Relaxed structures: CsReCl6

Films of CsReCl6 with (11-20) faces were cut to different thicknesses. Each has the bulk's composition, and bare surfaces. Indices refer to the conventional cell of the ordered crystal (R-3). The in-plane lattice was held at the bulk's, and all atoms relaxed.

CsReCl6 (R-3), spin-polarized, relaxed in PBEsol:
{"group": "R-3", "cell": {"a": 9.344, "c": 8.758}, "sites": [["Cl", "18f", 0.0446, 0.8247, 0.6524], ["Cs", "3a", 0, 0, 0], ["Re", "3b", 0, 0, 0.5]]}

The (11-20) surface of CsReCl6 (R-3), 4.7 Å film, spin-polarized, relaxed in r2SCAN:
8
Lattice="6.2101 0.022 0 -1.9627 7.8271 0 0 0 16.6918" pbc="T T F"
Cl 4.105 0.963 6.497
Cl -0.739 7.383 7.103
Cl 2.042 5.735 7.755
Re 3.105 0.011 8.346
Cs -0.981 3.914 8.346
Cl 2.206 2.114 8.937
Cl 4.986 0.466 9.589
Cl 0.143 6.886 10.194

The (11-20) surface of CsReCl6 (R-3), 4.7 Å film, spin-polarized, relaxed in PBEsol:
8
Lattice="6.1337 0.0002 0 -1.9657 7.7022 0 0 0 16.6918" pbc="T T F"
Cl 4.05 0.988 6.512
Cl -0.786 7.268 7.123
Cl 1.991 5.638 7.713
Re 3.067 0 8.346
Cs -0.983 3.851 8.346
Cl 2.177 2.065 8.978
Cl 4.954 0.434 9.569
Cl 0.118 6.715 10.179

The (11-20) surface of CsReCl6 (R-3), 9.3 Å film, spin-polarized, relaxed in r2SCAN:
16
Lattice="6.2101 0.022 0 -1.9627 7.8271 0 0 0 21.3636" pbc="T T F"
Cl 4.105 0.946 6.404
Cl -0.748 7.329 7.015
Cl 2.048 5.726 7.656
Re 1.132 7.816 8.23
Cs 5.212 3.917 8.415
Cl 2.174 2.067 8.817
Cl 4.985 0.464 9.496
Cl 0.173 6.853 10.112
Cl 3.094 4.909 11.252
Cl 0.244 3.471 11.868
Cl 3.055 1.869 12.547
Cs 0.016 0.018 12.949
Re 2.134 3.946 13.133
Cl 1.218 6.036 13.708
Cl 4.014 4.434 14.348
Cl 1.124 2.99 14.959

The (11-20) surface of CsReCl6 (R-3), 9.3 Å film, spin-polarized, relaxed in PBEsol:
16
Lattice="6.1337 0.0002 0 -1.9657 7.7022 0 0 0 21.3636" pbc="T T F"
Cl 4.035 1.007 6.484
Cl -0.783 7.216 7.096
Cl 2.013 5.657 7.684
Re 1.096 7.701 8.303
Cs 5.144 3.852 8.452
Cl 2.145 2.027 8.941
Cl 4.961 0.462 9.54
Cl 0.165 6.702 10.17
Cl 3.02 4.852 11.193
Cl 0.19 3.389 11.824
Cl 3.006 1.824 12.423
Cs -1.959 7.701 12.911
Re 2.089 3.852 13.061
Cl 1.172 5.896 13.68
Cl 3.968 4.338 14.268
Cl 1.115 2.845 14.879

The (11-20) surface of CsReCl6 (R-3), 14.0 Å film, spin-polarized, relaxed in r2SCAN:
24
Lattice="6.2101 0.022 0 -1.9627 7.8271 0 0 0 26.0355" pbc="T T F"
Cl 4.093 0.984 6.39
Cl -0.76 7.375 6.993
Cl 2.032 5.765 7.623
Re 3.085 0.021 8.218
Cs 5.205 3.95 8.369
Cl 2.172 2.094 8.814
Cl 4.977 0.483 9.482
Cl 0.154 6.879 10.087
Cl 3.093 4.951 11.164
Cl 0.251 3.403 11.759
Cl 3.081 1.901 12.411
Cs 0 0 13.018
Re 2.124 3.925 13.018
Cl 1.166 5.948 13.625
Cl 3.997 4.446 14.277
Cl 1.154 2.898 14.871
Cl 4.093 0.97 15.949
Cl -0.73 7.367 16.554
Cl 2.076 5.756 17.221
Cs -0.958 3.899 17.666
Re 1.162 7.828 17.818
Cl 2.215 2.084 18.413
Cl 5.007 0.474 19.042
Cl 0.154 6.865 19.645

The (11-20) surface of CsReCl6 (R-3), 14.0 Å film, spin-polarized, relaxed in PBEsol:
24
Lattice="6.1337 0.0002 0 -1.9657 7.7022 0 0 0 26.0355" pbc="T T F"
Cl 4.035 1.012 6.485
Cl -0.792 7.236 7.089
Cl 1.998 5.67 7.689
Re 3.051 0.015 8.304
Cs 5.137 3.866 8.44
Cl 2.138 2.048 8.928
Cl 4.943 0.474 9.548
Cl 0.137 6.727 10.166
Cl 3.014 4.874 11.169
Cl 0.194 3.345 11.794
Cl 3.022 1.84 12.39
Cs 0 0 13.018
Re 2.084 3.851 13.018
Cl 1.146 5.863 13.646
Cl 3.974 4.357 14.242
Cl 1.154 2.829 14.867
Cl 4.031 0.975 15.87
Cl -0.775 7.229 16.487
Cl 2.03 5.654 17.107
Cs -0.969 3.836 17.596
Re 1.117 7.688 17.732
Cl 2.17 2.033 18.346
Cl 4.96 0.467 18.946
Cl 0.133 6.69 19.551
